Relaxed point defects in Sr3P2H4 (Pna21)

Each is one defect in a periodic cell, named by the atoms that it adds and removes. Nearby atoms may have rearranged, and its site needn't be the most stable one. Unless it was free, the lattice is the bulk crystal's, which may come from another functional.

One Sr vacancy (H64P32Sr47, charge -2), loosely relaxed in r2SCAN+rVV10:
143
Lattice="7.0953 -8.8667 0 7.0953 8.8667 0 0 0 22.1894" pbc="T T T"
Sr 3.726 -2.184 0
Sr 10.782 -2.178 0.023
Sr 7.241 -0.058 0.031
Sr 0.181 -0.009 0.015
Sr 3.712 2.264 0.027
Sr 10.783 2.27 0.031
Sr 7.235 4.387 0.004
Sr 7.236 -4.477 0.249
H 4.098 4.46 1.541
P 9.814 -4.363 1.934
H 3.993 -0.374 1.938
P 2.628 0.083 1.93
P 9.674 0.101 1.923
H 7.546 2.581 1.947
P 9.663 4.552 1.879
P 6.085 -6.829 1.993
H 3.907 -4.84 1.979
P 6.07 -2.203 1.976
H 11.043 -0.339 1.973
P 6.18 2.133 1.957
P 6.181 6.532 1.965
H 7.511 7.084 1.951
H 7.492 -2.289 2.088
H 6.969 -5.821 2.514
Sr 3.666 -2.213 3.949
Sr 10.805 -2.212 3.946
Sr 7.238 -0.039 3.938
Sr 10.752 2.218 3.941
Sr 3.688 2.28 3.929
Sr 0.18 -0.04 3.962
Sr 7.372 4.396 3.967
H 4.816 0.034 4.772
H 11.939 -0.048 4.784
H 8.351 2.145 4.779
H 4.928 4.449 4.791
H 8.365 6.674 4.785
H 8.771 -1.557 4.991
H 1.614 1.62 4.953
H 10.488 4.431 5.183
H 7.22 -4.438 6.548
H 10.895 -2.303 6.508
H 3.811 -2.106 6.488
H 0.113 -0.088 6.516
H 7.186 0.043 6.51
H 10.909 2.091 6.487
H 3.792 2.304 6.494
H 7.295 4.41 6.489
Sr 8.38 -6.654 7.227
Sr 4.803 -4.433 7.239
Sr 8.38 -2.238 7.227
Sr 8.448 2.207 7.235
Sr 8.455 6.602 7.242
Sr 11.933 -0.06 7.266
Sr 4.829 0.06 7.255
Sr 4.878 4.434 7.272
P 5.88 -6.654 9.188
P 9.451 -4.459 9.187
P 5.878 -2.186 9.188
P 2.341 -0.021 9.186
P 9.436 -0.039 9.191
P 5.926 2.244 9.208
P 9.459 4.399 9.214
P 5.93 6.645 9.21
H 7.249 -6.623 9.632
H 7.248 -2.204 9.63
H 3.709 -0.033 9.635
H 10.805 -0.036 9.637
H 3.721 4.4 9.644
H 3.733 -4.473 9.655
H 7.294 2.228 9.653
H 7.297 6.678 9.658
Sr 6.946 -4.404 11.056
Sr 3.41 -2.253 11.08
Sr 10.508 -2.267 11.072
Sr 6.95 0.023 11.073
Sr 14.049 0.034 11.074
Sr 3.41 2.179 11.069
Sr 10.505 2.162 11.084
Sr 6.967 4.461 11.093
H 6.722 -7.054 13.064
P 8.057 -6.516 13.08
P 4.511 -4.572 13.085
H 10.273 -4.032 13.072
H 6.728 -2.636 13.061
P 8.061 -2.09 13.083
P 4.508 -0.132 13.087
P 11.604 -0.141 13.086
H 3.171 0.401 13.067
H 10.267 0.393 13.076
H 6.724 1.811 13.068
P 8.064 2.338 13.096
P 4.512 4.296 13.088
H 10.271 4.833 13.067
H 6.723 6.253 13.07
P 8.062 6.783 13.092
Sr 6.944 -4.387 15.048
Sr 6.944 0.043 15.05
Sr 14.038 0.051 15.049
Sr 3.393 2.171 15.048
Sr 3.398 -2.265 15.055
Sr 10.49 -2.269 15.053
Sr 10.493 2.166 15.058
Sr 6.946 4.481 15.053
H 5.811 -6.635 15.893
H 9.358 -4.448 15.892
H 5.811 -2.202 15.891
H 2.262 -0.012 15.89
H 9.36 -0.02 15.894
H 5.811 2.233 15.883
H 9.365 4.415 15.892
H 5.811 6.667 15.886
H 6.918 -4.42 17.537
H 3.365 -2.225 17.545
H 10.464 -2.226 17.544
H 6.918 0.011 17.54
H 14.01 0.021 17.539
H 3.364 2.209 17.537
H 6.925 4.452 17.539
H 10.466 2.199 17.55
Sr 5.817 -6.63 18.412
Sr 9.349 -4.444 18.413
Sr 5.815 -2.207 18.408
Sr 2.254 0.007 18.404
Sr 9.349 -0.026 18.412
Sr 5.807 2.234 18.389
Sr 9.367 4.424 18.404
Sr 5.81 6.67 18.396
P 4.754 0.029 20.243
P 8.3 2.199 20.247
P 4.762 4.458 20.247
P 8.301 -6.643 20.287
P 4.783 -4.417 20.279
P 8.295 -2.254 20.282
P 11.857 0.022 20.271
P 8.306 6.641 20.252
H 3.407 0.039 20.747
H 6.95 2.168 20.74
H 10.518 4.464 20.749
H 6.951 -6.589 20.775
H 10.512 -4.401 20.75
H 6.95 -2.335 20.782
H 10.504 0.043 20.757
H 6.958 6.631 20.753

One Sr vacancy (H64P32Sr47, charge -1, atomic moments summing to 0.5 μB), loosely relaxed in r2SCAN+rVV10:
143
Lattice="7.0953 -8.8667 0 7.0953 8.8667 0 0 0 22.1894" pbc="T T T"
Sr 10.788 -2.178 0.008
Sr 0.178 -0.011 0.007
Sr 3.697 2.244 0.002
Sr 10.802 2.258 0.005
Sr 7.247 -4.461 0.183
H 4.097 4.515 1.462
P 9.832 -4.394 1.915
H 4.015 -0.298 1.943
P 2.623 0.056 1.93
P 9.651 0.071 1.928
P 6.159 2.159 1.95
H 7.584 2.325 1.921
P 9.666 4.513 1.881
P 6.088 -6.796 1.97
H 3.925 -4.84 1.964
P 6.085 -2.094 1.969
H 11.074 -0.118 1.962
P 6.174 6.536 1.966
H 7.519 7.051 1.955
H 7.291 -2.764 2.306
H 7.062 -5.866 2.476
Sr 3.656 -2.198 3.981
Sr 10.799 -2.234 3.97
Sr 0.163 -0.02 3.979
Sr 7.261 -0.007 4.006
Sr 10.769 2.219 3.974
Sr 3.68 2.267 3.968
Sr 7.381 4.418 4.009
H 4.828 0.049 4.777
H 11.917 -0.036 4.773
H 8.364 2.159 4.779
H 4.927 4.44 4.791
H 8.363 6.689 4.779
H 8.678 -1.697 4.934
H 1.573 1.676 4.934
H 10.456 4.439 5.181
H 10.891 -2.287 6.495
H 3.819 -2.098 6.484
H 0.118 -0.081 6.503
H 7.216 0.058 6.515
H 10.912 2.101 6.482
H 3.791 2.301 6.494
H 7.299 4.42 6.493
H 7.214 -4.441 6.57
Sr 8.375 -6.65 7.24
Sr 8.378 -2.246 7.241
Sr 4.808 -4.43 7.264
Sr 11.945 -0.052 7.281
Sr 4.844 0.065 7.28
Sr 8.452 2.227 7.263
Sr 4.885 4.442 7.289
Sr 8.451 6.612 7.259
P 5.882 -6.654 9.195
P 9.461 -4.458 9.183
P 5.883 -2.182 9.195
P 2.349 -0.018 9.185
P 9.445 -0.032 9.184
P 5.931 2.25 9.209
P 9.464 4.41 9.221
P 5.933 6.651 9.21
H 7.251 -6.617 9.639
H 7.252 -2.204 9.64
H 3.714 -0.032 9.64
H 10.81 -0.031 9.642
H 3.735 -4.465 9.671
H 7.297 2.235 9.66
H 3.724 4.4 9.66
H 7.299 6.68 9.659
Sr 6.952 -4.403 11.064
Sr 10.51 -2.261 11.075
Sr 3.414 -2.246 11.09
Sr 6.958 0.029 11.078
Sr 14.056 0.036 11.08
Sr 3.415 2.18 11.075
Sr 10.509 2.165 11.091
Sr 6.969 4.467 11.099
H 6.721 -7.047 13.064
P 8.06 -6.518 13.083
P 4.512 -4.565 13.088
H 10.267 -4.039 13.068
H 6.723 -2.62 13.058
P 8.062 -2.09 13.084
P 4.511 -0.125 13.09
P 11.607 -0.137 13.089
H 3.169 0.396 13.07
H 10.265 0.384 13.077
H 6.721 1.82 13.07
P 8.064 2.339 13.097
P 4.511 4.3 13.09
H 10.265 4.822 13.068
H 6.717 6.266 13.074
P 8.061 6.781 13.096
Sr 6.946 -4.385 15.04
Sr 3.399 -2.262 15.047
Sr 10.491 -2.269 15.045
Sr 6.945 0.046 15.043
Sr 14.041 0.051 15.046
Sr 3.393 2.171 15.046
Sr 10.495 2.168 15.048
Sr 6.947 4.481 15.046
H 5.813 -6.634 15.891
H 9.357 -4.446 15.894
H 5.813 -2.2 15.89
H 2.263 -0.012 15.893
H 9.361 -0.017 15.89
H 5.808 2.233 15.884
H 9.364 4.419 15.887
H 5.809 6.665 15.887
H 6.916 -4.416 17.543
H 6.921 0.014 17.548
H 14.011 0.018 17.549
H 3.362 2.209 17.549
H 6.924 4.449 17.546
H 3.371 -2.224 17.552
H 10.459 -2.224 17.551
H 10.47 2.203 17.553
Sr 5.817 -6.63 18.39
Sr 9.346 -4.441 18.395
Sr 5.817 -2.207 18.387
Sr 2.255 0.007 18.386
Sr 9.354 -0.018 18.384
Sr 5.803 2.233 18.37
Sr 9.369 4.43 18.378
Sr 5.806 6.667 18.377
P 8.307 2.214 20.244
P 4.758 4.454 20.249
P 8.296 -6.64 20.283
P 4.781 -4.416 20.282
P 8.298 -2.241 20.281
P 4.758 0.017 20.251
P 11.855 0.022 20.27
P 8.304 6.64 20.252
H 3.406 0.03 20.742
H 10.498 0.031 20.743
H 6.948 2.216 20.718
H 10.511 4.46 20.737
H 6.951 6.637 20.738
H 6.945 -6.623 20.774
H 10.507 -4.407 20.753
H 6.948 -2.272 20.775
Sr 3.706 -2.195 22.174
Sr 7.273 -0.008 22.156
Sr 7.238 4.412 22.176

One P vacancy (H64P31Sr48, charge -1, atomic moments summing to 0.4 μB), relaxed in r2SCAN+rVV10:
143
Lattice="7.0953 -8.8667 0 7.0953 8.8667 0 0 0 22.1894" pbc="T T T"
Sr 7.271 -0.042 0.003
H 10.983 -0.44 1.943
H 7.43 2.589 1.901
H 3.897 3.974 1.948
H 7.451 7.032 1.949
P 6.106 -6.773 1.987
H 7.459 -6.275 1.956
H 3.894 -4.856 1.955
P 9.675 -4.308 1.97
P 6.104 -2.318 1.96
H 7.463 -1.837 1.964
H 3.914 -0.422 1.991
P 2.585 0.135 1.964
P 9.668 0.147 1.972
P 6.09 2.058 1.953
P 9.677 4.604 1.965
P 6.104 6.521 1.986
Sr 7.238 -4.477 3.939
Sr 10.788 -2.169 3.948
Sr 0.142 -0.047 3.947
Sr 10.79 2.271 3.949
Sr 7.244 4.383 3.938
Sr 3.7 -2.173 3.963
Sr 7.239 -0.044 3.954
Sr 3.692 2.266 3.957
H 8.376 -6.665 4.782
H 4.826 -4.408 4.788
H 8.369 -2.233 4.775
H 4.819 0.02 4.791
H 11.918 0.018 4.788
H 8.37 2.201 4.774
H 4.829 4.442 4.784
H 8.38 6.636 4.783
H 7.28 -4.448 6.446
H 7.282 4.422 6.446
H 3.734 -2.203 6.461
H 10.826 -2.205 6.452
H 0.182 -0.012 6.451
H 7.28 -0.013 6.454
H 3.731 2.232 6.457
H 10.826 2.234 6.453
Sr 8.393 -6.664 7.291
Sr 4.847 -4.417 7.294
Sr 8.392 -2.233 7.289
Sr 4.844 0.016 7.297
Sr 11.94 0.015 7.291
Sr 8.391 2.204 7.288
Sr 4.847 4.447 7.29
Sr 8.394 6.636 7.291
P 5.899 -6.626 9.19
P 9.446 -4.456 9.189
P 5.902 -2.192 9.19
P 2.349 -0.023 9.188
P 9.446 -0.023 9.189
P 5.901 2.242 9.189
P 9.444 4.409 9.189
P 5.899 6.674 9.189
H 7.259 -6.615 9.66
H 3.709 -4.467 9.658
H 7.261 -2.178 9.662
H 3.708 -0.036 9.662
H 10.806 -0.034 9.657
H 7.26 2.254 9.659
H 3.711 4.398 9.657
H 7.259 6.686 9.658
Sr 6.955 -4.389 11.116
Sr 3.407 -2.264 11.113
Sr 10.502 -2.264 11.116
Sr 6.956 0.047 11.115
Sr 14.053 0.045 11.113
Sr 3.408 2.171 11.115
Sr 10.502 2.175 11.115
Sr 6.952 4.478 11.117
H 6.724 -7.056 13.082
P 8.061 -6.521 13.088
P 4.502 -4.557 13.093
H 10.26 -4.04 13.084
H 6.715 -2.628 13.086
P 8.046 -2.078 13.092
P 4.505 -0.134 13.071
P 11.597 -0.132 13.09
H 3.167 0.4 13.083
H 10.26 0.404 13.086
H 6.712 1.816 13.094
P 8.049 2.349 13.088
P 4.5 4.287 13.099
H 10.266 4.859 13.11
H 6.717 6.261 13.084
P 8.057 6.789 13.087
Sr 6.939 -4.403 15.079
Sr 10.468 -2.267 15.075
Sr 3.392 -2.201 15.119
Sr 6.887 0.039 15.108
Sr 14.02 0.046 15.083
Sr 3.396 2.123 15.117
Sr 10.467 2.185 15.076
Sr 6.94 4.488 15.076
H 5.788 -6.631 15.917
H 9.366 -4.477 15.913
H 5.827 -2.234 15.91
H 2.201 -0.016 15.92
H 9.344 -0.013 15.907
H 5.832 2.268 15.91
H 9.365 4.448 15.914
H 5.791 6.661 15.915
H 6.883 -4.384 17.591
H 10.442 -2.239 17.585
H 6.882 0.012 17.621
H 13.988 0.014 17.599
H 10.441 2.22 17.586
H 6.886 4.41 17.591
H 3.371 -2.169 17.656
H 3.376 2.145 17.664
Sr 5.784 -6.618 18.413
Sr 9.322 -4.45 18.396
Sr 5.786 -2.15 18.379
Sr 2.242 -0.011 18.4
Sr 9.339 -0.011 18.398
Sr 5.788 2.174 18.378
Sr 9.324 4.427 18.401
Sr 5.785 6.65 18.409
P 8.301 -6.671 20.295
P 4.73 -4.327 20.292
P 8.257 -2.222 20.288
P 11.821 0.023 20.28
P 8.251 2.181 20.292
P 4.735 4.376 20.281
P 8.3 6.638 20.295
H 4.681 -0.005 20.459
H 6.945 -6.707 20.806
H 10.471 -4.434 20.758
H 6.9 -2.256 20.795
H 10.466 0.029 20.786
H 6.894 2.205 20.801
H 10.466 4.509 20.771
H 6.942 6.66 20.801
Sr 7.209 -4.47 22.181
Sr 10.779 -2.202 22.154
Sr 3.649 -2.114 22.166
Sr 0.098 -0.034 22.181
Sr 3.645 2.228 22.17
Sr 10.775 2.279 22.157
Sr 7.214 4.406 22.176

One interstitial Sr atom (H64P32Sr49, charge +1, atomic moments summing to 0.2 μB), loosely relaxed in r2SCAN+rVV10:
145
Lattice="7.0953 -8.8667 0 7.0953 8.8667 0 0 0 22.1894" pbc="T T T"
Sr 10.773 -2.2 0.007
Sr 7.24 4.391 0.004
H 11.041 -0.223 1.802
H 7.459 -6.332 1.934
P 9.66 0.173 1.909
H 7.475 7.055 1.941
P 6.102 -6.824 1.97
P 6.112 -2.296 1.968
H 7.483 -1.862 1.985
H 3.924 -0.403 1.967
P 2.573 0.097 1.958
P 6.181 2.072 1.972
H 7.514 2.608 1.974
H 11.001 3.984 1.998
P 9.682 4.559 1.995
P 6.137 6.525 2.006
H 3.868 3.964 2.095
P 9.686 -4.252 2.243
Sr 6.935 -4.552 3.778
Sr 10.858 -1.794 3.859
Sr 0.199 -0.054 3.947
Sr 3.867 2.016 3.861
Sr 3.685 -2.187 3.969
Sr 7.348 -0.047 4.009
Sr 10.715 2.213 4.015
Sr 7.263 4.393 3.963
H 4.727 -4.423 4.82
H 4.859 -0.032 4.819
H 12.065 0.121 4.811
H 8.322 2.239 4.8
H 8.392 6.646 4.817
H 8.479 -6.497 4.872
H 8.415 -2.38 4.874
H 4.875 4.291 4.92
Sr 9.638 -4.383 5.571
H 7.322 -4.458 6.385
H 10.854 -2.385 6.358
H 3.648 2.35 6.396
H 3.766 -2.19 6.484
H 0.204 -0.044 6.461
H 7.174 0.044 6.483
H 10.903 2.272 6.503
H 7.414 4.427 6.486
Sr 4.844 -4.41 7.328
Sr 4.833 0.023 7.329
Sr 11.882 0.011 7.276
Sr 8.495 2.146 7.278
Sr 8.452 6.637 7.316
Sr 8.282 -6.844 7.418
Sr 8.321 -1.947 7.387
Sr 5.16 4.428 7.448
P 9.45 -4.42 8.971
P 5.876 -6.641 9.212
P 5.898 -2.169 9.213
P 2.38 -0.043 9.228
P 5.965 2.201 9.23
P 9.462 4.402 9.206
P 5.946 6.703 9.215
P 9.485 0.013 9.288
H 3.685 4.423 9.528
H 7.216 -6.62 9.747
H 3.718 -4.47 9.705
H 7.237 -2.155 9.739
H 3.738 -0.028 9.706
H 10.849 -0.03 9.731
H 7.327 2.214 9.684
H 7.3 6.712 9.702
Sr 6.96 -4.389 11.088
Sr 3.418 -2.269 11.138
Sr 10.525 -2.271 11.104
Sr 14.057 0.044 11.145
Sr 3.429 2.192 11.095
Sr 10.512 2.193 11.149
Sr 6.97 0.046 11.168
Sr 6.997 4.483 11.151
H 6.719 -7.01 13.062
P 8.069 -6.508 13.067
P 4.524 -4.551 13.102
H 10.251 -4.041 13.082
H 6.717 -2.616 13.069
P 8.064 -2.108 13.079
P 4.504 -0.113 13.095
P 11.608 -0.136 13.093
H 3.157 0.394 13.074
H 10.261 0.373 13.083
H 6.698 1.866 13.109
P 8.058 2.339 13.117
P 4.501 4.309 13.067
H 10.26 4.791 13.086
H 6.701 6.292 13.099
P 8.057 6.778 13.108
Sr 6.949 -4.392 15.058
Sr 3.393 -2.258 15.066
Sr 10.485 -2.26 15.059
Sr 6.942 0.037 15.068
Sr 14.035 0.049 15.066
Sr 3.391 2.174 15.053
Sr 10.492 2.171 15.069
Sr 6.936 4.478 15.07
H 5.815 -6.635 15.898
H 9.363 -4.45 15.892
H 5.812 -2.202 15.895
H 2.255 -0.007 15.896
H 9.358 -0.021 15.898
H 5.802 2.233 15.896
H 9.354 4.418 15.896
H 5.802 6.665 15.899
H 6.908 -4.425 17.565
H 3.361 -2.225 17.566
H 10.451 -2.239 17.563
H 6.902 0.007 17.569
H 13.995 0.012 17.571
H 3.354 2.209 17.562
H 10.46 2.199 17.568
H 6.892 4.447 17.567
Sr 5.795 -6.643 18.393
Sr 9.338 -4.452 18.382
Sr 5.796 -2.203 18.386
Sr 2.24 -0.011 18.385
Sr 9.34 -0.02 18.389
Sr 5.786 2.231 18.387
Sr 9.337 4.42 18.383
Sr 5.783 6.658 18.392
P 8.294 -6.666 20.312
P 4.749 -4.409 20.282
P 8.295 -2.252 20.299
P 4.729 0.024 20.285
P 11.823 0.007 20.293
P 8.278 2.198 20.269
P 4.727 4.45 20.316
P 8.281 6.623 20.281
H 6.927 -2.255 20.749
H 3.366 0.018 20.747
H 6.92 2.196 20.746
H 10.48 4.468 20.742
H 6.918 6.6 20.748
H 6.927 -6.672 20.767
H 10.448 -4.419 20.753
H 10.464 0.018 20.767
Sr 7.236 -4.458 22.178
Sr 3.678 -2.194 22.174
Sr 0.117 -0.053 22.163
Sr 7.227 -0.039 22.158
Sr 3.703 2.238 22.178
Sr 10.767 2.271 22.159

One interstitial P atom (H64P33Sr48, charge +1), loosely relaxed in r2SCAN+rVV10:
145
Lattice="7.0953 -8.8667 0 7.0953 8.8667 0 0 0 22.1894" pbc="T T T"
Sr 7.222 -4.473 0.025
Sr 3.674 -2.18 0.014
Sr 10.764 -2.178 0.008
Sr 0.12 -0.042 0.02
Sr 7.224 -0.042 0.017
Sr 10.769 2.248 0.004
Sr 3.671 2.253 0.012
Sr 7.214 4.391 0.011
H 3.907 -4.773 1.943
P 6.125 -6.774 2.01
H 7.465 -6.246 1.984
P 9.684 -4.292 2.013
P 6.141 -2.345 2.026
H 7.482 -1.821 1.983
H 3.906 -0.374 1.994
H 11.041 -0.342 1.967
P 2.546 0.099 1.988
P 9.679 0.121 1.999
P 6.126 2.071 2.005
H 7.469 2.588 1.984
H 3.924 4.036 2.008
P 9.647 4.581 1.993
P 6.12 6.521 2.017
H 7.461 7.043 2.026
Sr 10.822 -2.145 3.928
Sr 3.654 2.183 3.907
Sr 10.746 2.351 3.903
Sr 7.261 -4.48 3.978
Sr 3.68 -2.169 3.953
Sr 7.263 -0.057 3.982
Sr 0.096 -0.041 3.997
Sr 7.201 4.366 3.963
H 8.353 -6.668 4.832
H 4.859 -4.359 4.811
H 4.852 -0.033 4.819
H 11.854 0.217 4.815
H 8.352 2.18 4.815
H 4.766 4.268 4.81
H 8.345 6.633 4.832
H 8.527 -2.224 4.911
H 5.63 6.239 6.138
H 3.646 1.968 6.419
H 10.73 2.517 6.41
H 7.275 -4.439 6.502
H 3.682 -2.202 6.484
H 7.27 -0.042 6.51
H 7.234 4.317 6.495
H 0.13 0.069 6.551
P 11.705 -2.176 7.062
Sr 4.843 3.869 7.233
Sr 8.397 -6.678 7.32
Sr 4.837 -4.307 7.309
Sr 4.833 -0.09 7.319
Sr 11.932 0.629 7.253
Sr 8.38 2.204 7.298
Sr 8.326 6.612 7.279
Sr 8.407 -2.259 7.376
H 6.396 7.88 8.889
P 5.703 6.611 8.953
P 9.492 -4.516 9.227
P 2.311 -0.046 9.207
P 9.494 0.019 9.179
P 9.434 4.414 9.195
P 5.968 -6.506 9.308
P 5.914 -2.193 9.261
P 5.956 2.144 9.299
H 10.854 -0.065 9.644
H 3.772 4.428 9.649
H 7.35 -6.45 9.698
H 3.697 -4.434 9.668
H 7.28 -2.171 9.709
H 3.667 -0.115 9.687
H 7.337 2.118 9.69
Sr 3.395 -2.272 11.136
Sr 10.437 -2.251 11.138
Sr 3.436 2.148 11.145
Sr 10.514 2.194 11.14
Sr 6.993 4.458 11.122
Sr 7.017 -8.703 11.211
Sr 6.984 -4.342 11.201
Sr 6.977 0.011 11.183
P 8.009 6.771 13.049
P 8.065 -6.52 13.132
P 4.505 -4.558 13.117
H 10.25 -4.073 13.082
H 6.693 -2.549 13.139
P 8.059 -2.096 13.139
P 4.501 -0.14 13.113
P 11.619 -0.149 13.066
H 3.156 0.375 13.118
H 10.286 0.398 13.06
H 6.712 1.839 13.092
P 8.058 2.351 13.097
P 4.514 4.323 13.069
H 10.253 4.816 13.116
H 6.668 6.248 13.092
H 6.7 -6.977 13.166
Sr 6.932 -4.397 15.107
Sr 3.376 -2.262 15.084
Sr 10.495 -2.263 15.085
Sr 6.932 0.047 15.097
Sr 14.026 0.031 15.098
Sr 3.396 2.179 15.086
Sr 10.482 2.171 15.082
Sr 6.929 4.465 15.082
H 5.803 -6.651 15.908
H 9.362 -4.447 15.911
H 5.801 -2.203 15.913
H 2.247 -0.024 15.904
H 9.361 -0.018 15.903
H 5.809 2.235 15.907
H 9.337 4.42 15.903
H 5.817 6.661 15.906
H 6.896 -4.427 17.586
H 3.346 -2.232 17.574
H 10.447 -2.232 17.574
H 6.898 0.011 17.581
H 13.989 0.006 17.582
H 3.35 2.198 17.574
H 10.441 2.205 17.573
H 6.89 4.44 17.575
Sr 5.781 -6.641 18.416
Sr 9.333 -4.452 18.416
Sr 5.777 -2.206 18.417
Sr 2.236 -0.018 18.414
Sr 9.335 -0.017 18.412
Sr 5.781 2.228 18.415
Sr 9.33 4.419 18.41
Sr 5.784 6.658 18.414
P 8.273 -6.676 20.302
P 4.727 -4.415 20.304
P 8.273 -2.242 20.299
P 4.728 0.02 20.303
P 11.824 0.017 20.299
P 8.274 2.194 20.297
P 4.725 4.451 20.302
P 8.273 6.625 20.3
H 6.913 -6.682 20.772
H 10.46 -4.405 20.77
H 6.913 -2.252 20.769
H 3.367 0.029 20.769
H 10.462 0.025 20.765
H 6.915 2.176 20.769
H 10.46 4.462 20.769
H 6.913 6.622 20.768

One interstitial P atom (H64P33Sr48, charge +3), loosely relaxed in r2SCAN+rVV10:
145
Lattice="7.0953 -8.8667 0 7.0953 8.8667 0 0 0 22.1894" pbc="T T T"
P 5.018 4.404 1.699
H 7.344 2.957 1.923
P 6.168 -6.776 2.011
H 7.534 -6.326 1.979
P 6.204 -2.233 2.002
H 7.598 -1.884 1.984
H 3.958 -0.222 1.984
P 9.651 -0.113 1.995
P 2.608 0.28 1.998
H 11.003 0.345 1.981
H 2.723 2.901 1.978
H 10.97 4.022 1.967
P 9.626 4.543 1.975
P 6.026 6.25 2.005
P 9.907 -4.502 2.052
P 6.016 2.403 2.075
H 6.164 6.57 3.423
Sr 3.721 -2.16 3.971
Sr 10.798 2.219 3.987
Sr 7.166 -4.436 4.055
Sr 10.75 -2.19 4.119
Sr 7.301 -0.065 4.073
Sr 0.285 0.122 4.088
Sr 3.776 2.217 4.228
Sr 7.428 4.396 4.162
H 12.01 -0.058 4.744
H 8.451 -6.566 4.828
H 4.797 -4.42 4.774
H 8.384 -2.271 4.807
H 4.896 0.052 4.814
H 8.377 2.171 4.796
H 4.932 4.482 4.834
H 8.362 6.706 4.767
H 3.752 -2.179 6.42
H 10.856 2.202 6.416
H 7.268 -4.427 6.472
H 10.837 -2.194 6.503
H 7.33 -0.037 6.483
H 0.247 0.062 6.496
H 7.36 4.432 6.538
H 3.776 2.238 6.586
Sr 8.419 -6.623 7.417
Sr 4.847 -4.415 7.357
Sr 8.414 -2.236 7.398
Sr 4.881 0.002 7.401
Sr 11.977 0.023 7.362
Sr 8.436 2.191 7.392
Sr 4.894 4.47 7.421
Sr 8.435 6.671 7.378
P 5.914 -6.617 9.207
P 9.48 -4.435 9.229
P 5.922 -2.202 9.213
P 2.383 -0.007 9.215
P 9.486 -0.019 9.207
P 5.941 2.238 9.208
P 9.479 4.426 9.196
P 5.94 6.694 9.207
H 7.263 -6.604 9.705
H 3.731 -4.454 9.698
H 7.273 -2.187 9.704
H 3.731 -0.018 9.716
H 10.839 -0.031 9.695
H 7.287 2.258 9.715
H 3.734 4.41 9.724
H 7.292 6.698 9.696
Sr 6.974 -4.387 11.135
Sr 3.432 -2.251 11.131
Sr 10.535 -2.241 11.136
Sr 6.986 0.042 11.13
Sr 14.076 0.055 11.131
Sr 3.442 2.183 11.135
Sr 10.526 2.185 11.127
Sr 6.988 4.485 11.129
H 6.709 -6.989 13.069
P 8.072 -6.526 13.082
P 4.517 -4.545 13.085
H 10.261 -4.081 13.066
H 6.707 -2.554 13.073
P 8.072 -2.097 13.082
P 4.527 -0.109 13.082
P 11.621 -0.102 13.085
H 3.161 0.347 13.069
H 10.258 0.361 13.07
H 6.709 1.875 13.072
P 8.072 2.339 13.082
P 4.53 4.327 13.08
H 10.25 4.787 13.075
H 6.706 6.312 13.071
P 8.069 6.774 13.082
Sr 6.956 -4.385 15.016
Sr 3.414 -2.252 15.015
Sr 10.511 -2.253 15.012
Sr 6.968 0.043 15.016
Sr 14.059 0.06 15.015
Sr 3.417 2.182 15.009
Sr 10.506 2.176 15.024
Sr 6.968 4.488 15.016
H 5.819 -6.628 15.891
H 9.37 -4.437 15.866
H 5.821 -2.202 15.879
H 2.281 -0.008 15.868
H 9.378 -0.006 15.882
H 5.836 2.237 15.861
H 9.384 4.425 15.887
H 5.833 6.677 15.873
H 6.914 -4.423 17.566
H 3.378 -2.217 17.567
H 10.479 -2.202 17.555
H 6.944 -0.007 17.563
H 14.033 0.043 17.565
H 3.386 2.203 17.551
H 10.473 2.202 17.583
H 6.954 4.458 17.578
Sr 5.805 -6.626 18.333
Sr 9.362 -4.431 18.29
Sr 5.812 -2.227 18.312
Sr 2.28 0.023 18.299
Sr 9.375 -0.028 18.315
Sr 5.836 2.211 18.278
Sr 9.381 4.435 18.317
Sr 5.831 6.698 18.299
P 4.789 4.458 20.125
P 4.801 -0.02 20.246
P 8.304 -6.61 20.269
P 4.729 -4.418 20.309
P 8.295 -2.254 20.279
P 11.888 0.013 20.315
P 8.327 2.162 20.259
P 8.341 6.716 20.268
H 6.936 -6.646 20.713
H 10.554 -4.404 20.682
H 6.921 -2.237 20.704
H 3.426 -0.062 20.675
H 10.507 0.057 20.725
H 6.949 2.148 20.685
H 6.962 6.752 20.692
H 10.458 4.47 20.763
Sr 3.754 2.201 21.901
Sr 7.368 4.442 21.893
Sr 10.766 -2.192 22.01
Sr 7.16 -4.436 22.131
Sr 7.284 -0.055 22.1
Sr 0.239 0.067 22.118
Sr 3.72 -2.172 22.185
Sr 10.781 2.227 22.166
